Relaxed structures from a DFT study of the reaction H(g) + H* → H2(g) (abstraction by a radical) at a surface Si atom on H-covered Si(001)-2×1, with one Ge atom just under the site

They can include metastable forms and reference structures, such as a clean host or a free molecule. Learned potentials proposed many of the starting structures, and made any amorphous part.

A slab (GeH48Si111), relaxed in r2SCAN+rVV10 with the first 64 atoms held:
160
Lattice="15.3748 0 0 0 15.3748 0 0 0 25" pbc="T T F"
H 1.922 0.789 6
H 5.766 0.789 6
H 9.609 0.789 6
H 13.453 0.789 6
H 1.922 3.055 6
H 5.766 3.055 6
H 9.609 3.055 6
H 13.453 3.055 6
H 1.922 4.633 6
H 5.766 4.633 6
H 9.609 4.633 6
H 13.453 4.633 6
H 1.922 6.899 6
H 5.766 6.899 6
H 9.609 6.899 6
H 13.453 6.899 6
H 1.922 8.476 6
H 5.766 8.476 6
H 9.609 8.476 6
H 13.453 8.476 6
H 1.922 10.742 6
H 5.766 10.742 6
H 9.609 10.742 6
H 13.453 10.742 6
H 1.922 12.32 6
H 5.766 12.32 6
H 9.609 12.32 6
H 13.453 12.32 6
H 1.922 14.586 6
H 5.766 14.586 6
H 9.609 14.586 6
H 13.453 14.586 6
Si 1.922 1.922 6.968
Si 5.766 1.922 6.968
Si 9.609 1.922 6.968
Si 13.453 1.922 6.968
Si 1.922 5.766 6.968
Si 5.766 5.766 6.968
Si 9.609 5.766 6.968
Si 13.453 5.766 6.968
Si 1.922 9.609 6.968
Si 5.766 9.609 6.968
Si 9.609 9.609 6.968
Si 13.453 9.609 6.968
Si 1.922 13.453 6.968
Si 5.766 13.453 6.968
Si 9.609 13.453 6.968
Si 13.453 13.453 6.968
Si 0 1.922 8.327
Si 3.844 1.922 8.327
Si 7.687 1.922 8.327
Si 11.531 1.922 8.327
Si 0 5.766 8.327
Si 3.844 5.766 8.327
Si 7.687 5.766 8.327
Si 11.531 5.766 8.327
Si 0 9.609 8.327
Si 3.844 9.609 8.327
Si 7.687 9.609 8.327
Si 11.531 9.609 8.327
Si 0 13.453 8.327
Si 3.844 13.453 8.327
Si 7.687 13.453 8.327
Si 11.531 13.453 8.327
Si 3.878 0 9.685
Si 7.655 0 9.685
Si 11.565 0 9.683
Si 15.343 0 9.683
Si 3.874 3.843 9.683
Si 7.654 3.844 9.685
Si 11.563 3.843 9.684
Si 15.34 3.844 9.684
Si 3.874 7.688 9.683
Si 7.654 7.687 9.685
Si 11.564 7.688 9.684
Si 15.341 7.688 9.684
Si 3.878 11.531 9.685
Si 7.655 11.531 9.685
Si 11.564 11.531 9.683
Si 15.343 11.531 9.683
Si 1.923 0 10.958
Si 9.61 0.001 10.958
Si 1.92 3.843 10.957
Si 9.61 3.843 10.96
Si 1.92 7.688 10.957
Si 9.61 7.687 10.96
Si 1.923 11.531 10.958
Si 9.61 11.53 10.958
Si 5.767 0.001 11.127
Si 13.454 -0.001 11.124
Si 5.762 3.841 11.124
Si 13.452 3.844 11.126
Si 5.762 7.69 11.124
Si 13.452 7.687 11.126
Si 5.767 11.53 11.127
Si 13.454 11.532 11.124
Si 1.923 1.922 12.274
Si 9.611 1.922 12.276
Si 1.913 5.765 12.272
Si 9.621 5.766 12.271
Si 1.922 9.609 12.274
Si 9.611 9.609 12.276
Si 1.923 13.453 12.274
Si 9.611 13.453 12.273
Si 5.767 1.923 12.531
Si 13.455 1.92 12.525
Si 5.736 5.765 12.515
Si 13.451 5.766 12.529
Si 5.767 9.608 12.531
Si 13.455 9.611 12.525
Si 5.766 13.453 12.528
Si 13.455 13.453 12.526
Si 0.109 1.921 13.766
Si 3.734 1.922 13.769
Si 7.8 1.915 13.772
Si 11.427 1.919 13.767
Si 0.105 5.765 13.768
Si 3.72 5.765 13.766
Ge 7.778 5.766 13.796
Si 11.423 5.766 13.771
Si 0.109 9.61 13.766
Si 3.734 9.609 13.769
Si 7.8 9.616 13.771
Si 11.427 9.612 13.767
Si 0.11 13.453 13.767
Si 3.735 13.453 13.768
Si 7.799 13.453 13.766
Si 11.424 13.453 13.765
Si 0.718 0 14.987
Si 3.126 0 14.987
Si 0.713 3.843 14.987
Si 3.121 3.843 14.988
Si 8.422 3.81 15.016
Si 10.827 3.838 14.992
Si 0.714 7.688 14.987
Si 3.121 7.688 14.987
Si 8.421 7.721 15.016
Si 10.826 7.693 14.992
Si 0.718 11.531 14.987
Si 3.126 11.531 14.988
Si 8.409 11.537 14.987
Si 10.817 11.533 14.987
Si 8.409 15.369 14.987
Si 10.817 15.373 14.987
H 0.181 -0.001 16.38
H 3.661 0 16.381
H 0.176 3.841 16.38
H 3.658 3.847 16.381
H 7.894 3.803 16.413
H 11.375 3.839 16.381
H 0.177 7.689 16.38
H 3.658 7.684 16.38
H 7.893 7.727 16.412
H 11.375 7.693 16.381
H 0.181 11.531 16.38
H 3.662 11.531 16.381
H 7.873 11.536 16.38
H 11.353 11.534 16.38
H 7.873 15.369 16.381
H 11.353 15.372 16.38

A slab (GeH47Si111, net moment 1 μB), relaxed in r2SCAN+rVV10 with the first 64 atoms held:
159
Lattice="15.3748 0 0 0 15.3748 0 0 0 25" pbc="T T F"
H 1.922 0.789 6
H 5.766 0.789 6
H 9.609 0.789 6
H 13.453 0.789 6
H 1.922 3.055 6
H 5.766 3.055 6
H 9.609 3.055 6
H 13.453 3.055 6
H 1.922 4.633 6
H 5.766 4.633 6
H 9.609 4.633 6
H 13.453 4.633 6
H 1.922 6.899 6
H 5.766 6.899 6
H 9.609 6.899 6
H 13.453 6.899 6
H 1.922 8.476 6
H 5.766 8.476 6
H 9.609 8.476 6
H 13.453 8.476 6
H 1.922 10.742 6
H 5.766 10.742 6
H 9.609 10.742 6
H 13.453 10.742 6
H 1.922 12.32 6
H 5.766 12.32 6
H 9.609 12.32 6
H 13.453 12.32 6
H 1.922 14.586 6
H 5.766 14.586 6
H 9.609 14.586 6
H 13.453 14.586 6
Si 1.922 1.922 6.968
Si 5.766 1.922 6.968
Si 9.609 1.922 6.968
Si 13.453 1.922 6.968
Si 1.922 5.766 6.968
Si 5.766 5.766 6.968
Si 9.609 5.766 6.968
Si 13.453 5.766 6.968
Si 1.922 9.609 6.968
Si 5.766 9.609 6.968
Si 9.609 9.609 6.968
Si 13.453 9.609 6.968
Si 1.922 13.453 6.968
Si 5.766 13.453 6.968
Si 9.609 13.453 6.968
Si 13.453 13.453 6.968
Si 0 1.922 8.327
Si 3.844 1.922 8.327
Si 7.687 1.922 8.327
Si 11.531 1.922 8.327
Si 0 5.766 8.327
Si 3.844 5.766 8.327
Si 7.687 5.766 8.327
Si 11.531 5.766 8.327
Si 0 9.609 8.327
Si 3.844 9.609 8.327
Si 7.687 9.609 8.327
Si 11.531 9.609 8.327
Si 0 13.453 8.327
Si 3.844 13.453 8.327
Si 7.687 13.453 8.327
Si 11.531 13.453 8.327
Si 3.878 0 9.684
Si 7.655 0 9.684
Si 11.565 0 9.683
Si 15.343 0 9.683
Si 3.874 3.842 9.682
Si 7.655 3.845 9.686
Si 11.564 3.843 9.684
Si 15.341 3.843 9.683
Si 3.873 7.688 9.683
Si 7.654 7.687 9.686
Si 11.561 7.688 9.686
Si 15.339 7.688 9.684
Si 3.878 11.531 9.684
Si 7.656 11.531 9.685
Si 11.565 11.531 9.683
Si 15.344 11.532 9.683
Si 1.923 0 10.958
Si 9.611 0.001 10.957
Si 1.92 3.843 10.957
Si 9.611 3.844 10.961
Si 1.919 7.688 10.957
Si 9.607 7.688 10.964
Si 1.923 11.531 10.958
Si 9.612 11.531 10.959
Si 5.767 0.001 11.127
Si 13.455 -0.001 11.124
Si 5.762 3.84 11.123
Si 13.453 3.843 11.125
Si 5.761 7.69 11.124
Si 13.451 7.687 11.127
Si 5.767 11.531 11.127
Si 13.456 11.533 11.122
Si 1.922 1.922 12.274
Si 9.612 1.921 12.275
Si 1.911 5.765 12.272
Si 9.624 5.767 12.277
Si 1.922 9.609 12.274
Si 9.613 9.608 12.282
Si 1.923 13.453 12.274
Si 9.612 13.454 12.271
Si 5.767 1.922 12.531
Si 13.455 1.92 12.524
Si 5.731 5.765 12.513
Si 13.451 5.763 12.529
Si 5.764 9.609 12.53
Si 13.456 9.613 12.524
Si 5.767 13.453 12.528
Si 13.455 13.453 12.525
Si 0.109 1.921 13.766
Si 3.734 1.922 13.769
Si 7.801 1.912 13.77
Si 11.427 1.919 13.766
Si 0.104 5.765 13.768
Si 3.718 5.765 13.767
Ge 7.767 5.759 13.799
Si 11.427 5.763 13.774
Si 0.109 9.611 13.766
Si 3.733 9.609 13.769
Si 7.792 9.62 13.773
Si 11.431 9.615 13.769
Si 0.11 13.453 13.766
Si 3.735 13.453 13.768
Si 7.8 13.453 13.764
Si 11.424 13.453 13.765
Si 0.718 -0.001 14.986
Si 3.126 0 14.987
Si 0.713 3.842 14.987
Si 3.121 3.842 14.988
Si 8.422 3.805 15.017
Si 10.826 3.836 14.993
Si 0.713 7.688 14.986
Si 3.12 7.688 14.988
Si 8.435 7.72 14.979
Si 10.833 7.694 14.99
Si 0.718 11.532 14.987
Si 3.126 11.532 14.987
Si 8.408 11.54 14.988
Si 10.816 11.535 14.987
Si 8.409 15.368 14.986
Si 10.817 15.373 14.986
H 0.182 -0.001 16.38
H 3.661 0 16.381
H 0.176 3.841 16.38
H 3.658 3.848 16.381
H 7.893 3.797 16.413
H 11.373 3.835 16.382
H 0.176 7.689 16.379
H 3.657 7.684 16.381
H 11.378 7.694 16.379
H 0.181 11.531 16.38
H 3.661 11.532 16.381
H 7.873 11.541 16.382
H 11.352 11.538 16.381
H 7.873 15.369 16.38
H 11.354 15.372 16.379
